Relaxed structures: amorphous Ge53Ti22Nb6Te19 oxide

A learned potential made each cell by melting and quenching, and DFT then relaxed it at 0 K.

A cell of the glass, with its volume free (Ge17Nb2O65Te6Ti7), relaxed in r2SCAN+rVV10:
97
Lattice="11.4146 0 0 0 11.4146 0 0 0 11.4146" pbc="T T T"
O 5.442 6.197 0.063
O 10.477 8.624 0.174
O 7.567 10.75 0.216
Ge 8.7 5.975 0.506
O 3.305 4.796 0.588
O 2.798 11.22 0.598
Te 5.192 4.384 0.65
Ge 6.164 7.704 0.67
Ge 6.414 0.501 0.817
O 7.891 4.492 0.952
O 7.041 2.094 1.104
Nb 1.723 5.509 1.179
O 7.822 7.342 1.167
O 9.755 2.085 1.28
O 0.573 4.088 1.303
O 10.225 6.191 1.349
O 3.931 2.175 1.377
O 0.908 1.495 1.459
Ge 10.796 7.823 1.682
O 1.103 7.435 1.85
Ge 8.365 3.042 1.883
Te 1.518 11.204 1.948
O 5.355 8.41 2.018
Ge 11.16 2.762 2.158
O 5.584 0.06 2.326
O 5.196 4.729 2.488
Ge 4.298 1.187 2.814
O 2.464 5.762 2.912
O 10.334 8.898 2.943
O 9.733 3.804 3.012
O 2.802 0.347 3.292
O 7.384 3.309 3.446
O 0.585 2.632 3.764
Ge 1.729 7.14 3.755
O 2.042 8.929 3.778
Te 6.316 8.584 3.917
O 4.846 2.238 4.074
Ti 5.402 3.986 4.144
O 0.127 6.558 4.181
O 5.94 6.767 4.188
O 11.194 11.375 4.187
O 8.818 5.902 4.48
O 4.714 9.451 4.532
Ti 10.294 9.647 4.631
O 9.343 1.727 4.722
Te 8.566 4.018 4.81
O 8.666 10.486 4.882
Nb 11.351 1.585 5.123
O 4.098 4.715 5.091
Ge 3.18 8.914 5.162
Ge 10.213 6.649 5.305
O 2.79 7.163 5.318
O 6.723 4.561 5.44
O 9.563 8.201 5.53
Ge 8.564 0.537 5.759
O 6.77 8.359 5.894
O 0.178 9.547 5.986
O 1.644 4.781 6.066
Ti 6.439 6.621 6.13
O 1.298 0.863 6.264
O 7.016 0.907 6.429
O 11.032 3.085 6.426
Ti 3.418 5.509 6.556
O 2.84 9.836 6.621
O 10.556 5.823 6.83
Ge 1.251 10.607 6.805
O 4.854 6.597 6.978
O 9.788 0.749 7.073
Te 0.402 4.51 7.39
O 7.725 6.111 7.432
O 3.768 4.16 7.77
O 5.185 1.711 8.149
O 2.069 6.36 8.07
Ge 6.63 0.761 8.161
O 9.094 3.641 8.179
Ge 9.475 1.944 8.391
O 0.689 10.711 8.479
O 6.422 10.541 8.717
Ge 4.877 3.322 8.77
Ti 7.961 5.001 8.762
O 7.999 1.325 9.141
O 6.371 4.193 9.128
O 0.305 8.159 9.161
O 10.955 1.929 9.312
Te 2.025 7.508 9.497
O 8.947 9.602 9.494
Ge 0.679 0.635 9.678
O 2.235 1.314 9.834
Ti 10.664 9.451 10.049
Ge 7.313 9.886 10.093
O 8.731 5.908 10.179
O 4.143 3.04 10.328
O 6.284 8.537 10.531
O 1.395 6.311 10.821
O 5.228 0.561 10.915
O 11.38 10.97 10.87
Ti 3.617 1.372 11.118

A cell of the glass, with its volume free (Ge17Nb2O65Te6Ti7), relaxed in r2SCAN+rVV10:
97
Lattice="11.1843 0 0 0 11.1843 0 0 0 11.1843" pbc="T T T"
O 5.943 4.422 0.148
Ti 4.87 0.644 0.218
O 6.755 0.689 0.312
O 5.523 9.719 0.294
O 8.624 5.532 0.389
Ti 1.736 10.312 0.494
O 3.743 7.119 0.779
O 8.701 2.658 0.915
Ge 9.576 4.181 0.913
O 6.56 7.068 0.914
O 4.514 2.482 1.072
Nb 7.04 8.845 1.147
O 0.351 9.176 1.078
O 1.606 4.94 1.435
O 1.435 0.535 1.649
Te 3.49 5.567 1.716
O 3.226 9.366 1.874
O 8.723 9.123 1.961
O 4.661 0.438 2.144
Ti 10.48 8.796 2.424
O 10.364 4.413 2.455
O 6.002 9.027 2.733
Ge 0.552 5.631 2.782
O 10.723 7.046 2.827
Ge 4.582 2.136 2.922
O 2.274 6.551 3.093
Te 4.34 9.942 3.27
Ti 1.609 0.99 3.398
O 2.864 2.274 3.358
O 5.308 3.697 3.385
O 10.968 9.943 3.751
O 0.093 1.861 4.026
O 2.409 10.787 4.209
O 0.89 4.793 4.302
O 5.398 1.321 4.391
O 4.426 5.945 4.377
Ge 2.888 6.856 4.831
O 3.594 8.503 4.781
Nb 10.88 3.453 4.914
O 9.086 3.756 5.006
Ge 5.005 4.397 4.987
O 1.263 7.703 5.302
Ge 10.715 10.006 5.484
O 9.496 0.062 5.609
O 3.779 3.545 5.936
Te 8.307 5.509 5.909
Ge 5.343 0.657 5.971
Ti 2.644 9.765 5.998
O 6.418 4.334 6.066
O 10.306 5.765 6.217
O 10.042 8.531 6.155
O 6.69 10.744 6.222
O 2.814 6.032 6.443
O 0.966 10.391 6.402
O 3.9 11.005 6.423
Ge 0.026 7.249 6.481
O 0.359 3.099 6.587
Ge 8.252 0.111 6.803
O 7.835 7.113 7.023
O 8.147 1.824 7.095
O 5.51 1.921 7.257
O 5.183 6.865 7.28
O 3.06 8.645 7.428
O 8.378 4.508 7.531
Ge 4.06 2.956 7.571
Ti 7.182 3.148 7.762
O 2.6 2.092 7.944
Te 3.38 6.905 8.045
O 0.785 7.295 8.087
O 8.576 10.219 8.125
Ge 1.086 2.963 8.164
Te 6.562 7.768 8.268
O 4.803 4.051 8.746
O 1.437 4.545 8.824
O 11.052 2.017 9.003
O 6.947 6.246 9.354
O 7.48 2.745 9.53
O 4.726 8.011 9.541
O 10.445 8.856 9.709
Ge 0.658 7.817 9.788
Ge 9.128 9.98 9.761
O 4.678 1.821 9.986
O 0.897 0.019 10.338
O 2.094 8.71 10.333
O 9.254 0.449 10.423
O 7.868 9.072 10.54
Ge 4.602 3.498 10.58
Ge 1.358 4.633 10.639
O 0.743 6.368 10.744
Ge 7.979 1.675 10.827
O 1.816 2.758 10.775
Te 0.228 1.721 10.876
O 10.808 3.988 10.867
O 3.303 4.765 10.913
O 3.451 10.686 10.873
Ge 6.995 5.749 11.019
Ti 3.978 8.748 11

A cell of the glass, with its volume free (Ge17Nb2O65Te6Ti7), relaxed in r2SCAN+rVV10:
97
Lattice="10.9904 0 0 0 10.9904 0 0 0 10.9904" pbc="T T T"
O 7.21 9.167 0.301
O 1.042 10.303 0.392
Ge 7.336 10.928 0.382
Ge 8.937 2.496 0.456
Ge 6.157 4.53 0.532
Ti 2.635 6.599 0.493
O 7.334 3.195 0.633
O 9.081 6.19 0.585
O 4.66 3.572 0.736
O 0.719 7.356 1.014
Ge 2.895 3.653 1.054
O 3.687 0.941 1.21
O 2.07 5.162 1.49
O 3.774 7.327 1.732
Te 0.632 0.583 1.793
Te 10.484 6.21 1.947
O 7.222 0.345 2.081
O 9.508 2.007 2.077
O 6.398 5.187 2.192
O 10.143 10.457 2.376
O 9.367 7.736 2.531
O 2.671 2.828 2.638
Ge 3.669 0.321 2.837
O 4.51 9.796 2.855
O 1.967 10.788 2.942
Ge 8.643 0.337 3.109
Ti 4.315 8.067 3.274
O 8.688 4.202 3.44
Te 6.847 3.843 3.48
O 0.209 3.911 3.482
O 6.011 7.583 3.746
O 0.075 1.299 3.932
O 4.513 1.392 3.924
Ge 9.845 2.796 3.946
O 0.304 6.894 3.897
Ge 1.855 3.62 4.011
O 8.315 9.813 4.064
Te 9.784 8.578 4.199
O 8.458 1.631 4.291
O 2.629 5.145 4.415
O 2.971 7.754 4.541
O 6.668 5.09 4.882
Ge 1.621 6.494 5.043
Ge 6.905 6.81 5
O 8.599 7.363 5.107
O 1.992 2.486 5.372
Ge 0.969 1.039 5.459
O 1.902 10.547 5.518
Ge 5.104 1.398 5.564
O 4.671 9.306 5.676
O 6.455 0.318 5.833
O 10.006 3.215 5.752
O 5.947 2.907 5.878
Ti 2.785 9.109 6.107
O 0.768 5.421 6.318
O 1.339 7.838 6.313
Te 6.363 9.544 6.492
Te 9.814 5.236 6.579
O 6.276 7.153 6.598
O 10.705 0.829 6.651
O 3.845 1.104 6.714
Ge 10.03 2.307 7.446
Ti 6.764 3.24 7.538
O 7.636 4.916 7.622
O 2.836 6.319 7.641
O 8.251 2.185 7.701
O 10.174 6.66 7.863
O 3.041 9.211 7.878
O 10.122 4.076 8.023
O 5.272 4.822 8.12
Nb 1.039 6.933 8.219
O 5.686 9.904 8.224
Ti 3.831 2.002 8.305
Ti 6.495 6.258 8.339
O 2.88 3.559 8.362
O 5.562 2.328 8.589
Ge 3.617 5.138 8.645
O 0.431 8.725 8.7
O 0.26 2.111 8.803
O 5.009 7.284 8.917
O 7.815 7.523 8.903
Ge 4.379 8.864 8.944
O 3.296 0.799 9.515
O 0.985 5.316 9.459
Ge 0.546 3.6 9.73
O 2.053 7.616 9.99
O 3.624 5.516 10.378
O 6.652 5.801 10.431
Ti 0.559 8.781 10.503
O 5.955 0.611 10.59
O 4.145 9.407 10.597
O 8.723 0.861 10.734
Nb 8.16 7.622 10.693
O 9.717 8.59 10.661
Ge 4.292 0.159 10.772
O 10.105 3.621 10.846
O 1.826 2.943 10.861

A cell of the glass, with its volume free (Ge17Nb2O65Te6Ti7), relaxed in r2SCAN+rVV10:
97
Lattice="11.1332 0 0 0 11.1332 0 0 0 11.1332" pbc="T T T"
O 6.64 10.288 0.018
O 9.04 7.22 0.122
Te 3.285 9.314 0.065
O 9.257 2.866 0.461
Te 7.339 3.282 0.495
Ge 3.987 3.577 0.657
O 5.463 4.417 0.892
O 2.43 7.873 0.963
Ge 0.966 3.816 1.212
O 2.592 4.546 1.193
O 4.848 8.359 1.202
O 10.252 9.375 1.152
Ti 11.04 10.989 1.421
Ge 6.2 9.442 1.451
Ge 9.113 8.157 1.556
O 3.916 2.145 1.746
O 7.823 4.539 1.885
O 10.997 4.953 1.944
O 7.065 1.792 2.114
O 1.567 10.573 2.098
O 1.117 2.352 2.228
O 7.507 8.487 2.205
O 9.913 0.594 2.604
Ti 2.943 7.483 2.721
O 5.628 10.568 2.682
O 9.653 7.162 2.907
Ge 2.691 2.24 3.029
O 4.137 6.213 3.155
Ge 10.963 6.039 3.312
O 1.365 6.864 3.373
Te 6.093 1.091 3.492
Ge 7.268 4.551 3.546
O 3.318 9.024 3.596
Ge 2.239 10.39 3.717
O 2.958 0.834 4.042
O 2.851 3.663 4.041
O 5.62 4.023 3.966
O 9.174 9.396 4.041
Ge 9.256 11.122 4.103
O 7.523 6.141 4.184
Ge 4.113 4.862 4.252
O 8.137 3.249 4.382
Ti 8.073 7.918 4.391
O 7.583 0.46 4.492
O 10.365 5.433 4.832
O 0.997 10.014 4.849
O 6.555 8.621 4.966
O 10.216 0.699 5.364
O 3.793 5.483 5.864
O 8.975 7.582 6.027
Ge 7.813 2.951 6.095
O 5.15 10.683 6.21
O 6.208 2.341 6.312
O 1.553 7.657 6.313
Nb 9.481 5.761 6.527
O 4.205 8.162 6.535
Ge 5.742 9.052 6.469
Ge 0.946 9.284 6.455
O 8.053 4.601 6.705
O 10.367 9.643 6.864
Ge 9.681 0.52 7.041
O 8.886 2.094 7.091
Ti 5.262 1.071 7.231
Te 3.187 6.716 7.177
O 3.729 1.965 7.492
O 10.923 5.359 7.518
O 8.272 10.666 7.533
O 1.786 10.266 7.636
O 6.842 8.695 7.761
Nb 8.911 8.736 7.958
O 1.718 3.67 8.233
O 8.567 6.724 8.317
O 10.77 0.704 8.424
O 4.882 6.112 8.366
O 10.78 8.075 8.73
O 5.901 0.503 8.781
Ge 2.86 2.549 8.88
O 10.148 3.284 8.904
Ge 0.345 4.473 9.094
Ti 1.112 10.959 9.194
Ti 7.407 10.839 9.528
O 2.335 1.032 9.626
O 1.465 5.964 9.583
O 8.663 9.351 9.648
O 4.013 8.254 9.76
O 8.41 1.077 9.899
Ge 8.288 6.175 10
O 3.952 3.245 10.07
O 10.214 5.605 10.05
Ti 10.018 2.041 10.156
O 7.585 4.605 10.198
Te 4.932 6.522 10.186
O 6.688 7.141 10.275
Te 0.193 7.199 10.302
O 1.572 9.463 10.267
O 0.657 3.365 10.704
O -0.001 0.605 10.923

A cell of the glass, with its volume free (Ge17Nb2O65Te6Ti7), relaxed in r2SCAN+rVV10:
97
Lattice="11.303 0 0 0 11.303 0 0 0 11.303" pbc="T T T"
O 3.029 4.972 0.016
O 1.209 9.415 0.092
O 6.257 0.665 0.246
Ge 6.347 2.481 0.208
O 0.463 3.925 0.451
O 9.345 4.531 0.461
O 5.2 7.45 0.498
Nb 2.337 11.069 0.51
O 2.686 7.1 1.42
O 10.655 6.846 1.459
Te 10.727 8.968 1.509
O 3.103 1.099 1.674
Te 1.911 3.249 1.656
Ti 10.553 5.113 1.662
O 6.771 2.83 1.826
O 3.151 9.868 1.813
O 0.127 10.906 1.891
O 7.583 7.187 1.96
O 9.023 1.217 2.196
Ge 2.467 8.429 2.503
O 0.513 2.257 2.576
Ge 10.646 0.924 2.753
O 1.277 4.697 2.754
O 0.742 8.587 2.807
O 9.469 9.263 2.943
Ti 7.391 1.551 3.105
O 9.651 4.719 3.215
O 5.517 1.039 3.323
Ge 3.826 1.291 3.301
O 3.107 2.941 3.465
Te 6.528 7.124 3.469
O 6.871 5.349 3.99
O 3.156 8.289 4.098
O 3.096 0.073 4.336
O 7.765 2.779 4.334
Ge 8.355 4.4 4.304
O 7.71 0.12 4.411
O 10.52 0.912 4.514
Ge 9.406 8.468 4.491
Ti 1.875 4.18 4.555
O 10.538 7.157 4.596
O 7.758 7.867 4.716
O 5.473 9.76 4.889
Ti 3.685 9.797 5.005
O 3.095 5.332 5.164
O 0.428 4.85 5.444
Ge 6.48 11.054 5.547
O 1.976 2.747 5.773
O 9.702 9.587 5.784
Ge 10.505 11.16 5.875
O 8.839 4.642 5.975
Ge 11.256 6.426 6.009
O 5.333 1.006 6.131
O 0.891 10.844 6.125
O 1.456 7.17 6.619
Ge 2.837 6.073 6.761
O 3.314 9.701 6.783
O 4.3 6.974 7.115
O 7.07 10.345 7.076
O 9.66 0.405 7.332
O 7.131 2.714 7.334
O 10.103 6.612 7.294
Ge 7.899 4.29 7.407
Ge 2.041 10.692 7.421
Ge 5.549 2.011 7.544
O 6.625 5.497 7.455
Nb 2.168 2.734 7.577
O 2.749 0.927 7.834
O 2.389 4.766 7.861
O 4.258 3.12 7.99
Ge 8.527 10.55 8.023
O 0.408 2.334 8.129
Ge 5.491 6.492 8.312
O 9.274 9.083 8.607
O 1.186 9.951 8.742
O 8.974 4.43 8.782
Ti 9.872 7.422 8.878
O 5.444 1 8.981
O 6.302 7.753 9.215
O 4.593 5.639 9.559
O 7.87 11.168 9.559
O 0.171 7.464 9.698
O 2.066 3.08 9.772
Ge 1.451 8.624 9.833
Ti 3.735 4.017 9.932
O 2.961 7.786 9.865
Te 6.013 10.902 10.027
Te 0.221 2.594 10.143
O 8.776 6.63 10.1
O 7.458 3.082 10.325
Ge 8.267 4.704 10.418
O 3.55 10.943 10.545
O 4.747 2.97 10.948
O 0.977 1.116 11.036
O 6.799 5.564 11.044
Te 7 7.455 11.099
Ti 3.62 6.717 11.218

A cell of the glass, with its volume free (Ge17Nb2O67Te7Ti7), relaxed in r2SCAN+rVV10:
100
Lattice="11.2911 0 0 0 11.2911 0 0 0 11.2911" pbc="T T T"
O 8.787 3.432 0.207
O 0.04 10.326 0.242
Ge 5.506 4.231 0.399
Ge 2.914 5.77 0.468
O 8.387 6.101 0.593
O 4.127 7.096 0.575
Ge 1.344 9.236 0.612
O 2.913 10.047 0.594
Ge 3.276 0.504 0.67
O 1.763 1.351 0.946
O 3.85 4.36 0.925
O 10.13 1.331 1.453
O 7.456 1.558 1.546
Te 9.158 7.688 1.532
O 1.662 5.972 1.623
Ge 7.932 3.267 1.782
O 6.546 4.356 1.802
O 4.534 0.807 1.851
Ge 0.448 1.368 2.122
O 0.873 8.63 2.182
O 6.722 10.372 2.392
O 10.288 6.538 2.503
O 7.55 7.55 2.584
Ti 6.295 0.863 2.911
O 0.546 2.92 2.93
O 9.5 9.256 2.881
O 0.647 11.222 3.134
O 8.835 3.482 3.242
Nb 0.842 6.652 3.274
Ge 6.842 8.974 3.37
Te 4.447 6.664 3.477
O 5.165 8.397 3.622
Ti 11.06 9.574 3.601
Te 3.122 11.22 3.555
O 2.746 7.309 3.742
O 2.725 1.72 3.759
O 6.418 2.424 3.87
Ge 1.777 3.353 4.118
O 3.445 4.15 4.191
O 1.004 5.08 4.2
O 7.892 0.513 4.289
O 4.874 11.251 4.335
O 0.244 8.008 4.474
Nb 7.816 3.564 4.87
O 7.475 5.266 4.852
O 7.376 9.196 5.064
O 10.418 10.505 5.244
O 4.751 6.236 5.331
O 2.602 10.595 5.334
Ge 4.349 4.561 5.65
O 1.322 2.8 5.763
Te 7.935 10.849 5.835
O 5.829 3.647 6.065
O 9.313 3.622 6.185
O 3.975 1.661 6.277
Ti 4.241 10.695 6.269
O 6.051 0.194 6.525
O 4.934 9.042 6.556
Te 0.312 10.974 6.653
Ge 5.707 1.981 6.804
O 7.574 2.076 6.757
Ge 2.636 2.696 6.901
O 9.46 7.856 6.904
O 0.757 9.164 7.009
O 3.357 4.296 7.075
O 6.741 7.007 7.134
Te 8.457 6.268 7.344
Te 9.12 2.586 7.85
Ge 5.929 8.409 7.819
Ge 10.874 8.21 7.91
O 10.173 11.069 7.861
O 3.599 10.899 7.952
O 1.962 2.036 8.347
O 0.425 6.705 8.273
O 5.291 2.206 8.484
O 7.174 9.517 8.452
O 8.705 4.152 8.773
Ge 2.613 0.544 9.028
O 8.531 6.595 9.205
O 4.949 7.827 9.153
O 1.197 10.865 9.229
O 10.394 8.899 9.421
O 7.906 1.713 9.496
Ge 6.17 1.584 9.843
Ti 10.718 10.704 9.848
Ge 0.838 6.48 9.96
O 10.462 1.343 10.11
O 2.26 5.466 10.155
Ge 7.269 10.005 10.178
O 3.636 1.038 10.346
O 5.998 11.204 10.369
Ti 9.027 5.208 10.491
O 5.983 5.494 10.551
O 10.763 5.616 10.647
Ti 5.554 7.273 10.74
O 8.774 10.759 10.696
O 1.465 7.919 10.75
O 5.706 2.622 11.134
O 6.832 8.569 11.104
Ti 9.133 1.415 11.222
